Relaxed point defects in ScZnPO (R-3m)

Each is one defect in a periodic cell, named by the atoms that it adds and removes. Nearby atoms may have rearranged, and its site needn't be the most stable one. Unless it was free, the lattice is the bulk crystal's, which may come from another functional.

Zn in place of one P atom (O14P13Sc14Zn15, charge -1), loosely relaxed in r2SCAN:
56
Lattice="-9.3565 -3.2412 0 -7.4852 6.4824 0 -1.8713 -1.0804 -9.665" pbc="T T T"
Zn -3.605 -0.066 -9.016
Zn -9.337 3.491 -8.876
Zn -9.359 -3.268 -8.797
Zn -14.867 -0.084 -8.785
Zn -11.193 0.032 -8.806
Zn -7.518 0.104 -8.776
Zn -13.121 3.375 -8.767
P -11.233 -2.151 -8.015
P -7.567 -2.084 -7.982
P -5.473 0.927 -8.032
P -16.727 1.04 -7.976
P -13.071 1.148 -7.991
P -9.411 1.286 -8.03
Zn -11.245 4.348 -7.831
Sc -13.098 -1.101 -6.09
Sc -9.367 -1.1 -6.094
Sc -5.632 -1.146 -6.096
Sc -14.992 2.15 -6.091
Sc -11.263 2.223 -6.098
Sc -7.499 2.157 -6.075
Sc -9.375 5.355 -6.112
O -7.529 0.018 -5.652
O -9.354 -3.237 -5.614
O -11.227 -0.053 -5.636
O -3.745 0.046 -5.604
O -13.196 3.198 -5.573
O -9.277 3.195 -5.579
O -5.62 3.204 -5.639
O -5.657 -1.074 -4.053
O -11.244 2.159 -4.059
O -9.391 5.373 -4.06
O -9.34 -1.061 -4.046
O -13.118 -1.045 -4.037
O -15.003 2.113 -4.034
O -7.449 2.125 -4.026
Sc -9.377 -3.282 -3.55
Sc -11.233 -0.01 -3.581
Sc -7.493 -0.002 -3.583
Sc -3.748 -0.027 -3.561
Sc -5.626 3.219 -3.564
Sc -13.127 3.223 -3.531
Sc -9.377 3.245 -3.537
P -1.852 1.045 -1.795
P -11.267 4.333 -1.773
P -7.479 -2.183 -1.689
P -13.061 1.058 -1.676
P -9.364 1.104 -1.701
P -5.633 1.09 -1.678
P -7.503 4.357 -1.749
Zn -9.346 -1.058 -0.922
Zn -14.937 2.126 -0.875
Zn -3.717 2.118 -0.898
Zn -7.492 2.221 -0.87
Zn -5.62 -1.067 -0.844
Zn -11.225 2.222 -0.831
Zn -9.411 5.368 -0.74

Zn in place of one P atom (O14P13Sc14Zn15, charge -3), loosely relaxed in r2SCAN:
56
Lattice="-9.3565 -3.2412 0 -7.4852 6.4824 0 -1.8713 -1.0804 -9.665" pbc="T T T"
Zn -9.418 -3.232 -8.803
Zn -14.971 0.023 -8.786
Zn -7.468 -0.048 -8.789
Zn -11.211 0.053 -8.805
Zn -9.417 3.273 -8.756
Zn -3.758 -0.054 -8.742
Zn -13.045 3.284 -8.75
P -7.524 -2.205 -7.979
P -11.26 -2.1 -8
P -16.841 1.099 -7.985
P -13.099 1.079 -7.962
P -9.316 1.082 -7.984
P -5.633 1.107 -7.982
Zn -11.229 4.33 -7.813
Sc -5.53 -1.093 -6.18
Sc -11.227 2.246 -6.179
Sc -9.43 5.374 -6.19
Sc -9.349 -1.074 -6.139
Sc -13.095 -1.045 -6.076
Sc -7.47 2.147 -6.097
Sc -14.982 2.172 -6.088
O -7.51 0.004 -5.653
O -9.325 -3.221 -5.621
O -11.226 -0.075 -5.619
O -3.75 0.131 -5.568
O -13.185 3.177 -5.585
O -9.232 3.184 -5.577
O -5.636 3.253 -5.618
O -9.328 -1.057 -4.051
O -5.619 -1.088 -4.072
O -11.222 2.175 -4.075
O -9.394 5.396 -4.087
O -13.13 -0.978 -4.011
O -15.005 2.147 -4.014
O -7.42 2.091 -4.023
Sc -9.398 -3.261 -3.577
Sc -11.228 -0.002 -3.577
Sc -7.466 -0.036 -3.611
Sc -13.092 3.241 -3.564
Sc -9.357 3.249 -3.556
Sc -3.722 -0.004 -3.541
Sc -5.646 3.255 -3.546
P -1.869 1.059 -1.769
P -11.214 4.33 -1.754
P -7.511 4.322 -1.762
P -7.493 -2.164 -1.693
P -13.09 1.091 -1.662
P -9.353 1.087 -1.69
P -5.6 1.061 -1.664
Zn -9.394 -1.083 -0.856
Zn -15.009 2.144 -0.85
Zn -7.467 2.191 -0.854
Zn -5.596 -1.123 -0.835
Zn -11.221 2.205 -0.836
Zn -3.705 2.152 -0.848
Zn -9.362 5.404 -0.641

Zn in place of one P atom (O14P13Sc14Zn15, charge -2, atomic moments summing to 0.6 μB), loosely relaxed in r2SCAN:
56
Lattice="-9.3565 -3.2412 0 -7.4852 6.4824 0 -1.8713 -1.0804 -9.665" pbc="T T T"
Zn -3.708 -0.051 -8.898
Zn -9.395 -3.248 -8.807
Zn -14.92 -0.016 -8.786
Zn -11.211 0.03 -8.815
Zn -7.499 0.024 -8.786
Zn -13.079 3.339 -8.763
Zn -9.374 3.36 -8.822
P -11.259 -2.138 -8.013
P -7.546 -2.149 -7.984
P -5.568 1.04 -8.008
P -16.789 1.074 -7.984
P -13.077 1.122 -7.985
P -9.367 1.16 -8.007
Zn -11.226 4.341 -7.828
Sc -13.096 -1.072 -6.088
Sc -9.356 -1.083 -6.119
Sc -5.572 -1.125 -6.146
Sc -7.48 2.146 -6.095
Sc -14.989 2.167 -6.096
Sc -11.233 2.243 -6.145
Sc -9.402 5.366 -6.149
O -7.514 0.005 -5.658
O -9.339 -3.225 -5.62
O -11.224 -0.066 -5.636
O -3.733 0.09 -5.589
O -13.19 3.196 -5.587
O -9.254 3.183 -5.582
O -5.626 3.231 -5.635
O -9.334 -1.059 -4.052
O -5.629 -1.077 -4.069
O -11.235 2.169 -4.071
O -9.386 5.378 -4.071
O -13.124 -1.012 -4.028
O -15.002 2.133 -4.03
O -7.43 2.106 -4.032
Sc -9.386 -3.275 -3.566
Sc -11.23 -0.004 -3.59
Sc -7.475 -0.02 -3.605
Sc -3.734 -0.016 -3.553
Sc -13.105 3.232 -3.555
Sc -9.363 3.245 -3.552
Sc -5.635 3.237 -3.563
P -1.867 1.053 -1.777
P -11.24 4.334 -1.765
P -7.5 4.337 -1.759
P -7.488 -2.171 -1.698
P -13.073 1.08 -1.678
P -9.359 1.094 -1.702
P -5.617 1.074 -1.676
Zn -9.375 -1.073 -0.894
Zn -14.969 2.139 -0.866
Zn -3.721 2.146 -0.88
Zn -7.48 2.205 -0.866
Zn -5.611 -1.094 -0.841
Zn -11.222 2.216 -0.838
Zn -9.38 5.382 -0.692

One O vacancy (O31P32Sc32Zn32, charge +2), relaxed in r2SCAN:
127
Lattice="7.4852 -4.3216 -9.665 0 8.6432 -9.665 7.4852 4.3216 9.665" pbc="T T T"
Sc 7.487 4.321 -15.918
O 7.48 2.375 -15.106
O 5.797 5.31 -15.11
O 9.178 5.309 -15.111
Sc 7.484 1.862 -13.12
Sc 5.356 5.566 -13.119
Sc 9.616 5.568 -13.12
P 5.655 3.259 -11.499
P 9.321 3.261 -11.499
P 7.489 6.425 -11.512
P 7.489 -0.054 -11.321
P 3.7 6.506 -11.318
P 11.273 6.506 -11.318
Zn 3.763 4.311 -10.55
Zn 7.487 -2.199 -10.491
Zn 5.616 1.102 -10.545
Zn 9.36 1.103 -10.549
Zn 7.487 4.32 -10.533
Zn 11.21 4.313 -10.544
Zn 1.837 7.583 -10.488
Zn 5.637 7.55 -10.548
Zn 9.336 7.554 -10.547
Zn 13.135 7.584 -10.491
Zn 7.485 0.006 -8.793
Zn 5.617 3.247 -8.82
Zn 9.353 3.246 -8.819
Zn 3.744 6.483 -8.792
Zn 7.485 6.477 -8.813
Zn 11.226 6.483 -8.792
P 7.484 -2.149 -7.965
P 5.614 1.098 -8
P 9.354 1.097 -8
P 3.752 4.324 -8
P 7.485 4.325 -8.023
P 11.218 4.323 -7.998
P 1.874 7.567 -7.958
P 5.622 7.561 -8.003
P 9.348 7.562 -8.004
P 13.095 7.568 -7.96
Sc 5.626 -1.071 -6.084
Sc 9.348 -1.072 -6.087
Sc 11.235 2.149 -6.121
Sc 3.738 2.151 -6.121
Sc 7.487 2.164 -6.096
Sc 1.898 5.39 -6.091
Sc 5.626 5.39 -6.096
Sc 9.348 5.388 -6.096
Sc 13.08 5.394 -6.09
Sc 3.757 8.617 -6.087
Sc 7.488 8.645 -6.12
Sc 11.217 8.615 -6.088
O 3.732 0.035 -5.648
O 7.487 -0.022 -5.602
O 11.24 0.033 -5.645
O 1.898 3.217 -5.645
O 13.078 3.215 -5.648
O 5.64 3.258 -5.622
O 9.333 3.257 -5.623
O 3.727 6.495 -5.603
O 7.488 6.459 -5.623
O 11.246 6.497 -5.604
O 5.649 9.717 -5.649
O 9.324 9.715 -5.644
O 3.754 2.167 -4.052
O 11.22 2.169 -4.053
O 1.866 5.304 -4.051
O 7.484 8.633 -4.051
O 5.529 -1.028 -4.046
O 9.447 -1.029 -4.048
O 7.487 2.144 -4.042
O 13.099 5.307 -4.048
O 5.599 5.414 -4.041
O 9.374 5.413 -4.042
O 3.825 8.691 -4.048
O 11.147 8.694 -4.048
Sc 3.712 0.053 -3.587
Sc 11.262 0.055 -3.582
Sc 1.895 3.198 -3.583
Sc 13.078 3.201 -3.589
Sc 5.623 3.256 -3.556
Sc 9.351 3.256 -3.556
Sc 7.485 6.485 -3.557
Sc 5.664 9.738 -3.59
Sc 9.306 9.737 -3.581
Sc 7.488 0.044 -3.541
Sc 3.77 6.479 -3.543
Sc 11.199 6.48 -3.544
P 1.872 1.075 -1.687
P 5.613 1.076 -1.681
P 9.363 1.078 -1.682
P 13.104 1.076 -1.688
P 3.744 4.314 -1.681
P 7.488 4.319 -1.722
P 11.233 4.316 -1.679
P 5.616 7.563 -1.677
P 9.356 7.563 -1.68
P 7.487 10.802 -1.684
Zn 3.738 2.157 -0.855
Zn 7.487 2.169 -0.861
Zn 11.236 2.158 -0.855
Zn 5.621 5.399 -0.86
Zn 9.353 5.399 -0.86
Zn 7.486 8.65 -0.857
Zn 7.486 4.325 0.837
Zn 1.879 1.086 0.865
Zn 5.603 1.09 0.866
Zn 9.368 1.091 0.866
Zn 13.092 1.087 0.863
Zn 3.743 4.308 0.868
Zn 11.226 4.309 0.867
Zn 5.626 7.569 0.867
Zn 9.344 7.57 0.867
Zn 7.485 10.796 0.865
P 7.485 2.172 1.673
P 5.617 5.404 1.676
P 9.352 5.406 1.676
P 3.724 2.155 1.751
P 11.245 2.155 1.751
P 7.485 8.67 1.755
Sc 5.628 3.242 3.539
Sc 9.345 3.239 3.54
Sc 7.487 6.459 3.539
O 7.488 4.322 4.029
O 5.623 3.245 5.604
O 9.351 3.243 5.604
O 7.487 6.474 5.603
Sc 7.486 4.33 6.082
